Relaxed structures: I41/amd Mo2N(001) on P42/mnm GeO2(110)

2 cells of Mo2N(001) on 2 of GeO2(110), with [1-10] along [001]; the film is strained by +3.4% and −4.4% in the plane and +1.6% along its normal. The learned potential PET-MAD placed the film on the substrate, for up to three pairs of terminations. DFT then relaxed up to 6 Å on each side of the interface, with the rest of the substrate held and the rest of the film rigid, and the same atoms of each slab alone.

The interface (24 Ge, 24 Mo, 12 N and 48 O atoms), relaxed in r2SCAN+rVV10:
108
Lattice="5.7505 0 0 0 6.2219 0 0 0 44.8" pbc="T T F"
O 2.872 0.003 7.194
O 5.748 0.003 7.194
O 1.437 1.957 8.292
O 4.312 1.957 8.292
O 1.436 4.259 8.283
O 4.311 4.259 8.283
Ge 1.435 6.22 8.268
Ge 4.31 6.22 8.268
Ge 2.874 3.109 8.578
Ge 5.749 3.109 8.578
O 0 6.217 9.634
O 2.876 6.217 9.634
O 2.875 3.111 10.375
O 5.75 3.111 10.375
Ge 0 6.221 11.506
Ge 2.875 6.221 11.506
O 1.437 1.223 11.559
O 4.312 1.223 11.559
Ge 1.437 3.11 11.615
Ge 4.313 3.11 11.615
O 1.438 4.997 11.564
O 4.313 4.997 11.564
O 0 3.111 12.771
O 2.875 3.111 12.771
O 0 0 13.462
O 2.875 0 13.462
Ge 1.438 0 14.672
Ge 4.313 0 14.672
O 1.438 1.901 14.672
O 4.313 1.901 14.672
Ge 0 3.111 14.672
Ge 2.875 3.111 14.672
O 1.438 4.321 14.672
O 4.313 4.321 14.672
O 0 0 15.882
O 2.875 0 15.882
O 0 3.111 16.573
O 2.875 3.111 16.573
Ge 0 0 17.783
Ge 2.875 0 17.783
O 1.438 1.21 17.783
O 4.313 1.21 17.783
Ge 1.438 3.111 17.783
Ge 4.313 3.111 17.783
O 1.438 5.012 17.783
O 4.313 5.012 17.783
O 0 3.111 18.993
O 2.875 3.111 18.993
O 0 0 19.684
O 2.875 0 19.684
Ge 1.392 0 20.903
Ge 4.358 0 20.903
O 1.434 1.912 20.927
O 4.303 1.911 20.927
Ge 2.869 3.11 20.891
Ge 5.744 3.112 20.917
O 1.436 4.31 20.922
O 4.301 4.311 20.923
O 0 0.008 22.101
O 2.876 0 22.065
O 0.002 3.105 22.877
O 2.878 3.11 22.86
Ge 2.876 0 23.821
Ge 1.444 3.107 24.07
Ge 4.31 3.111 24.07
O 1.485 1.19 24.18
O 4.265 1.191 24.178
O 1.491 5.027 24.182
O 4.262 5.028 24.185
Ge 0 6.218 24.697
O 0.002 3.111 25.313
O 2.877 3.114 25.317
N 1.447 1.537 27.211
N 4.301 4.685 27.218
Mo 0.002 0.002 27.337
Mo 2.876 3.103 27.308
Mo 5.748 3.115 27.383
Mo 2.88 0.003 27.476
Mo 4.301 1.559 29.072
Mo 1.447 4.66 29.071
Mo 1.42 1.55 29.305
Mo 4.334 4.685 29.311
N 2.877 3.116 29.432
N 0.002 0.005 29.482
N 4.315 1.56 31.229
N 1.441 4.668 31.228
Mo 2.873 0.006 31.354
Mo 5.749 3.118 31.355
Mo 0.005 0.004 31.537
Mo 2.881 3.117 31.504
Mo 1.445 1.566 33.224
Mo 4.32 4.677 33.224
Mo 4.328 1.549 33.334
Mo 1.452 4.66 33.334
N 2.875 0.001 33.463
N -0.001 3.112 33.463
N 1.434 1.561 35.31
N 4.309 4.672 35.31
Mo 5.732 0.027 35.445
Mo 2.857 3.138 35.445
Mo 0.008 3.108 35.575
Mo 2.883 6.219 35.575
Mo 1.513 1.511 37.318
Mo 4.32 1.594 37.285
Mo 4.388 4.622 37.318
Mo 1.445 4.705 37.285
N 5.732 0.039 37.622
N 2.857 3.15 37.622

The strained slab of I41/amd Mo2N(001) alone (24 Mo and 12 N atoms), relaxed in r2SCAN+rVV10:
36
Lattice="5.7505 0 0 0 6.2219 0 0 0 24" pbc="T T F"
N 1.448 1.595 6.72
N 4.323 4.706 6.72
Mo 0.011 0.04 7.021
Mo 2.885 3.151 7.021
Mo 2.885 0.039 7.089
Mo 0.009 3.15 7.089
Mo 4.326 1.596 8.741
Mo 1.451 4.707 8.741
Mo 1.444 1.589 8.901
Mo 4.319 4.699 8.901
N 0.005 0.032 9.042
N 2.88 3.143 9.042
N 4.321 1.587 10.87
N 1.446 4.698 10.87
Mo 2.879 0.038 10.99
Mo 0.003 3.149 10.99
Mo 0.004 0.026 11.158
Mo 2.88 3.137 11.158
Mo 1.447 1.591 12.859
Mo 4.322 4.702 12.859
Mo 4.329 1.574 12.969
Mo 1.454 4.685 12.969
N 2.876 0.026 13.098
N 0.001 3.137 13.098
N 1.435 1.586 14.945
N 4.311 4.697 14.945
Mo 5.734 0.052 15.081
Mo 2.858 3.163 15.081
Mo 2.885 0.022 15.21
Mo 0.009 3.133 15.21
Mo 4.322 1.619 16.92
Mo 1.446 4.73 16.92
Mo 1.514 1.536 16.953
Mo 4.39 4.646 16.953
N 5.734 0.064 17.257
N 2.859 3.175 17.257
